Relaxed surfaces of PtNiO3 (Pna21)

Miller indices refer to the conventional cell with roughly a = 5.4 Å, b = 5.2 Å, c = 7.2 Å. A slab's termination, or an adsorbate's site, needn't be the most stable one. Unless it was free, the lattice is the bulk crystal's, which may come from another functional.

A (001) slab (8 Ni, 24 O and 8 Pt atoms, net moment 2 μB), relaxed in r2SCAN+U with the first 16 atoms held:
40
Lattice="5.1875 0 0 0 5.3211 0 0 0 27.4016" pbc="T T F"
Pt 2.591 0.146 11.114
Pt 0.002 2.806 11.114
O 4.148 1.268 11.847
O 3.633 3.929 11.847
Ni 2.591 2.484 12.694
Ni 0.003 5.145 12.694
O 1.88 0.551 12.979
O 0.714 3.211 12.979
O 4.42 0.641 14.423
O 3.361 3.302 14.423
Pt 5.185 2.515 14.771
Pt 2.596 5.175 14.771
O 1.554 1.393 15.504
O 1.04 4.053 15.504
Ni 5.184 0.176 16.351
Ni 2.597 2.837 16.351
O 4.318 0.79 6.827
O 3.478 3.371 7.033
Pt 0.006 2.473 7.358
Pt 2.738 5.154 7.455
O 1.574 1.353 8.08
O 1.078 4.037 8.057
Ni 2.604 2.803 8.942
Ni 0.084 0.189 9.001
O 3.342 4.792 9.344
O 4.445 2.083 9.394
O 1.816 2.008 10.724
O 0.779 4.668 10.727
O 4.465 2.097 16.647
O 3.314 4.76 16.641
O 1.822 2.057 18.049
O 0.767 4.714 18.039
Pt 2.584 0.187 18.461
Pt 5.186 2.841 18.461
O 4.161 1.29 19.272
O 3.625 3.958 19.27
Ni 2.457 2.494 19.949
Ni 0.089 5.133 19.917
O 1.829 0.649 20.237
O 0.73 3.348 20.242

A (100) slab (8 Ni, 24 O and 8 Pt atoms), relaxed in r2SCAN+U:
40
Lattice="5.1875 0 0 0 7.3129 0 0 0 24.7376" pbc="T T F"
O 1.713 0.827 7.261
O 1.829 4.836 7.705
O 4.578 6.274 7.837
Pt 0.085 0.822 8.27
Ni 2.57 2.63 8.259
Ni 2.638 6.545 8.353
Pt 0.122 4.577 8.537
O 0.74 2.628 8.936
O 3.383 1.003 9.098
O 3.599 3.696 9.552
O 1.006 7.265 9.837
O 0.693 4.671 10.467
O 3.271 6.114 10.481
Ni 5.13 2.759 10.822
Pt 2.559 0.644 10.917
Pt 2.549 4.322 11.144
Ni 5.121 6.419 11.255
O 1.832 2.45 11.565
O 4.387 1.006 11.7
O 4.087 3.58 12.273
O 1.493 7.236 12.464
O 1.793 4.663 13.037
O 4.425 6.107 13.172
Ni 2.528 2.763 13.482
Pt 5.143 0.666 13.594
Pt 5.153 4.301 13.821
Ni 2.536 6.415 13.916
O 3.286 1.014 14.271
O 0.677 2.458 14.256
O 3.6 3.609 14.901
O 1.005 0.039 15.185
O 0.789 4.66 15.64
O 3.334 6.285 15.802
Pt 2.716 0.92 16.201
Ni 0.045 2.889 16.385
Pt 2.679 4.479 16.468
Ni 5.164 6.287 16.479
O 1.984 2.617 16.901
O 4.423 1.179 17.033
O 4.307 4.483 17.477

A (110) slab (12 Ni, 36 O and 12 Pt atoms, net moment 2 μB), relaxed in r2SCAN+U with the first 20 atoms held:
60
Lattice="7.3129 0 0 0 7.4313 0 0 0 24.5426" pbc="T T F"
O 1.099 5.422 10.824
O 6.199 3.792 10.86
O 3.624 3.533 11.493
O 4.755 0.918 11.594
Pt 6.547 1.917 11.62
Pt 6.547 5.629 11.617
Pt 2.891 1.704 11.82
O 1.099 2.703 11.847
Pt 2.891 5.423 11.824
O 7.28 0.088 11.948
O 4.755 5.63 12.616
O 2.543 7.26 12.58
O 7.28 5.255 13.437
Ni 4.47 0.029 13.452
O 6.199 2.626 13.475
Ni 4.47 3.75 13.457
O 3.624 1.987 13.718
Ni 0.814 3.493 13.698
O 2.543 4.616 13.68
Ni 0.814 7.213 13.703
O 1.001 1.711 7.138
O 5.969 0.031 7.44
O 3.285 7.42 7.384
O 4.656 4.83 7.839
Pt 6.523 1.79 7.94
Pt 2.724 1.764 7.965
Pt 2.814 5.624 8.04
Pt 6.452 5.617 8.04
O 7.093 3.79 8.166
O 1 6.368 8.228
O 4.662 1.96 8.804
O 2.493 3.656 8.766
Ni 4.372 3.818 9.629
Ni 4.41 0.154 9.744
O 0.004 1.673 9.743
O 6.186 6.529 9.808
Ni 0.804 3.616 9.892
O 2.535 0.922 10.023
Ni 0.829 7.286 9.996
O 3.692 5.772 10.064
O 1.064 1.658 14.584
O 6.241 7.415 14.557
O 3.629 7.176 15.245
O 4.723 4.608 15.263
Pt 6.491 1.827 15.402
Pt 6.54 5.55 15.405
Pt 2.879 1.604 15.548
Pt 2.879 5.359 15.54
O 1.081 6.311 15.627
O 2.512 3.468 16.263
O 6.862 3.702 16.253
O 4.701 1.835 16.411
Ni 4.459 3.771 17.02
O 6.255 6.258 17.234
Ni 4.487 7.233 17.157
O 7.043 1.43 17.265
Ni 1.046 2.768 17.301
Ni 0.739 7.259 17.32
O 2.344 1.05 17.424
O 3.536 5.551 17.437

A (010) slab (8 Ni, 24 O and 8 Pt atoms), relaxed in r2SCAN+U:
40
Lattice="5.3211 0 0 0 7.3129 0 0 0 24.0805" pbc="T T F"
O 1.255 3.531 7.118
O 1.977 1.095 7.499
O 0.673 6.266 7.492
Pt 2.652 2.874 8.145
Ni 5.271 4.528 8.121
Ni 0.2 0.734 8.213
Pt 2.508 6.553 8.161
O 3.257 4.736 8.737
O 4.703 2.513 8.858
O 4.076 7.263 9.163
O 1.306 0.075 9.819
O 0.565 4.753 10.032
O 2.118 2.564 10.051
Pt 0.168 2.883 10.721
Ni 2.531 4.479 10.705
Ni 2.833 0.815 10.761
Pt 5.144 6.548 10.769
O 4.747 1.099 11.46
O 3.254 6.189 11.485
O 3.966 3.634 11.775
O 1.306 3.634 12.306
O 2.087 1.099 12.621
O 0.593 6.189 12.595
Ni 0.173 0.815 13.319
Pt 2.484 6.548 13.311
Pt 2.828 2.883 13.36
Ni 5.191 4.479 13.376
O 4.779 2.564 14.03
O 3.225 4.753 14.049
O 3.967 0.075 14.262
O 1.416 7.263 14.917
O 2.042 2.513 15.222
O 0.597 4.736 15.344
Ni 2.861 0.733 15.868
Pt 5.312 2.874 15.936
Pt 5.168 6.553 15.919
Ni 2.61 4.528 15.96
O 4.638 1.095 16.581
O 3.333 6.266 16.589
O 3.915 3.531 16.962
